Relaxed surfaces of RuPdSbTe3 (P21)

Miller indices refer to the conventional cell with roughly a = 6.5 Å, b = 6.5 Å, c = 6.5 Å, beta = 90.1°. A slab's termination, or an adsorbate's site, needn't be the most stable one. Unless it was free, the lattice is the bulk crystal's, which may come from another functional.

A (100) slab (4 Pd, 4 Ru, 4 Sb and 12 Te atoms), relaxed in r2SCAN+rVV10 with the first 12 atoms held:
24
Lattice="6.4796 0 0 0 6.4921 0 0 0 25.8625" pbc="T T F"
Sb 0.873 4.056 10.407
Te 4.113 5.683 10.397
Pd 1.623 6.485 11.248
Pd 4.94 3.239 11.278
Sb 5.69 0.81 12.119
Te 2.449 2.437 12.13
Te 2.529 5.62 13.733
Te 5.775 4.091 13.758
Ru 1.662 3.241 14.549
Ru 4.928 6.487 14.5
Te 0.815 0.845 15.291
Te 4.061 2.374 15.316
Te 5.825 4.144 7.244
Te 2.566 5.591 7.232
Ru 4.865 6.439 8.126
Ru 1.632 3.291 8.151
Te 0.797 0.844 8.637
Te 4.048 2.395 8.63
Sb 1.083 4.012 17.041
Te 4.35 5.719 17.065
Pd 1.861 0.054 17.616
Pd 5.122 3.196 17.649
Sb 6.086 0.974 18.615
Te 2.741 2.398 18.712

A (001) slab (4 Pd, 4 Ru, 4 Sb and 12 Te atoms), relaxed in r2SCAN+rVV10:
24
Lattice="6.4921 0 0 0 6.5229 0 0 0 25.854" pbc="T T F"
Te 4.24 5.583 7.243
Te 0.916 4.108 7.281
Pd 3.296 3.262 8.221
Ru 6.481 6.424 8.244
Sb 5.717 2.357 8.744
Te 2.453 0.73 8.813
Te 5.611 5.719 10.472
Sb 2.353 4.11 10.57
Pd 6.421 3.241 11.265
Ru 3.216 6.47 11.287
Te 3.994 2.37 12.085
Te 0.824 0.745 12.162
Te 4.07 5.696 13.692
Te 0.748 4.071 13.769
Pd 3.175 3.2 14.589
Ru 6.462 6.493 14.567
Sb 5.599 2.331 15.284
Te 2.365 0.721 15.382
Te 5.699 5.711 17.041
Sb 2.471 4.083 17.11
Ru 3.235 0.016 17.61
Pd 0.05 3.179 17.633
Te 0.994 0.858 18.611
Te 4.163 2.332 18.573

A (010) slab (4 Pd, 4 Ru, 4 Sb and 12 Te atoms), relaxed in r2SCAN+rVV10 with the first 12 atoms held:
24
Lattice="6.4796 0 0 0.0277 6.5228 0 0 0 25.8752" pbc="T T F"
Sb 0.845 2.405 10.491
Te 5.748 5.756 10.456
Ru 1.607 0.024 11.306
Pd 4.912 3.276 11.308
Te 2.422 4.128 12.11
Te 4.006 0.792 12.173
Te 0.76 0.767 13.702
Sb 5.662 4.117 13.737
Pd 1.595 3.247 14.554
Ru 4.9 6.498 14.552
Te 4.086 2.395 15.356
Te 2.502 5.731 15.419
Sb 5.785 4.37 7.21
Te 0.714 1.064 7.28
Ru 4.964 0.093 8.242
Pd 1.607 3.413 8.177
Te 4.134 2.558 8.682
Te 2.51 5.881 8.808
Sb 0.886 2.488 17.129
Te 5.779 5.817 17.058
Ru 1.738 0.06 17.65
Pd 4.894 3.358 17.727
Te 4.018 0.98 18.629
Te 2.491 4.251 18.67

A (011) slab (6 Pd, 6 Ru, 6 Sb and 18 Te atoms), relaxed in r2SCAN+rVV10 with the first 16 atoms held:
36
Lattice="6.5229 0 0 -0.0275 9.1723 0 0 0 28.1465" pbc="T T F"
Te 5.78 2.252 11.801
Pd 3.297 3.437 11.819
Te 0.809 4.683 11.796
Pd 3.253 8.078 11.764
Sb 2.436 1.152 12.952
Te 5.742 8.057 13.01
Ru 0.059 1.184 14.074
Sb 4.141 4.629 14.063
Ru -0.004 5.752 14.093
Te 2.412 6.884 14.097
Te 4.166 1.19 15.207
Te 0.798 3.48 15.165
Te 0.836 0.105 16.382
Pd 3.281 3.501 16.35
Te 5.78 6.847 16.387
Pd 3.297 8.032 16.405
Te 5.656 6.882 7.316
Te 0.86 9.156 7.273
Pd 3.212 7.895 7.564
Te 5.745 3.405 8.34
Sb 2.253 5.511 8.337
Te 2.436 2.441 9.443
Sb 4.191 0.163 9.49
Ru 0.087 1.162 9.558
Ru 0.021 5.753 9.576
Te 4.067 5.749 10.552
Te 0.769 8.059 10.593
Sb 2.444 5.709 17.503
Te 5.711 3.533 17.691
Ru 6.488 1.13 18.516
Ru 0.13 5.87 18.525
Sb 4.056 0.11 18.661
Te 2.281 2.329 18.759
Pd 2.852 7.146 19.558
Te 0.49 8.141 19.838
Te 4.598 5.321 20.116
